Relaxed point defects in NiPdSi2 (Pmc21)

Each is one defect in a periodic cell, named by the atoms that it adds and removes. Nearby atoms may have rearranged, and its site needn't be the most stable one. Unless it was free, the lattice is the bulk crystal's, which may come from another functional.

One Si vacancy (Ni16Pd16Si31), relaxed in r2SCAN:
63
Lattice="-6.7318 5.8877 5.3755 -6.7318 5.8877 -5.3755 -6.7318 -5.8877 -5.3755" pbc="T T T"
Ni -10.091 -0.32 -8.047
Si -11.84 0.953 -7.16
Si -10.082 -1.797 -6.288
Si -16.827 4.091 -6.3
Si -13.464 4.099 -6.297
Si -10.1 4.091 -6.3
Ni -13.464 0.302 -5.41
Ni -10.106 0.312 -5.377
Ni -6.732 0.324 -5.372
Pd -8.44 -3.31 -5.324
Pd -15.143 2.549 -5.34
Pd -11.784 2.549 -5.34
Pd -8.431 2.558 -5.331
Si -11.782 -0.909 -4.386
Si -8.412 -0.924 -4.367
Si -15.149 5.007 -4.375
Si -11.778 5.007 -4.375
Si -18.558 5.036 -4.315
Si -8.369 5.036 -4.315
Si -13.464 1.777 -3.627
Si -10.129 1.798 -3.599
Si -6.732 1.803 -3.606
Si -16.906 7.698 -3.579
Si -13.464 7.676 -3.602
Si -10.021 7.698 -3.579
Ni -10.146 -0.301 -2.681
Ni -6.732 -0.31 -2.693
Pd -15.115 3.341 -2.655
Pd -11.812 3.341 -2.655
Ni -13.464 5.57 -2.654
Ni -10.104 5.567 -2.671
Pd -8.389 -2.531 -2.605
Pd -5.074 -2.531 -2.605
Pd -8.436 3.307 -2.641
Pd -5.027 3.307 -2.641
Ni -6.732 5.502 -2.633
Si -8.355 6.841 -1.784
Si -11.823 0.92 -1.668
Si -8.438 0.882 -1.688
Si -5.025 0.882 -1.688
Si -15.152 6.795 -1.687
Si -11.775 6.795 -1.687
Si -6.732 4.039 -0.904
Si -13.464 4.054 -0.86
Si -10.113 4.09 -0.913
Si -13.464 9.976 -0.899
Ni -13.464 0.289 -0.011
Ni -10.135 0.309 0.019
Ni -6.732 0.327 -0.005
Ni -3.329 0.309 0.019
Ni -10.089 6.2 -0.002
Pd -11.764 8.446 0.044
Pd -8.458 2.536 0.051
Pd -5.006 2.536 0.051
Pd -11.755 2.578 0.051
Si -11.783 4.964 1.008
Si -8.414 4.978 0.989
Si -10.066 7.686 1.776
Pd -8.41 3.326 2.734
Pd -5.053 3.326 2.734
Ni -10.049 5.587 2.695
Ni -6.732 5.553 2.674
Si -8.373 6.808 3.708
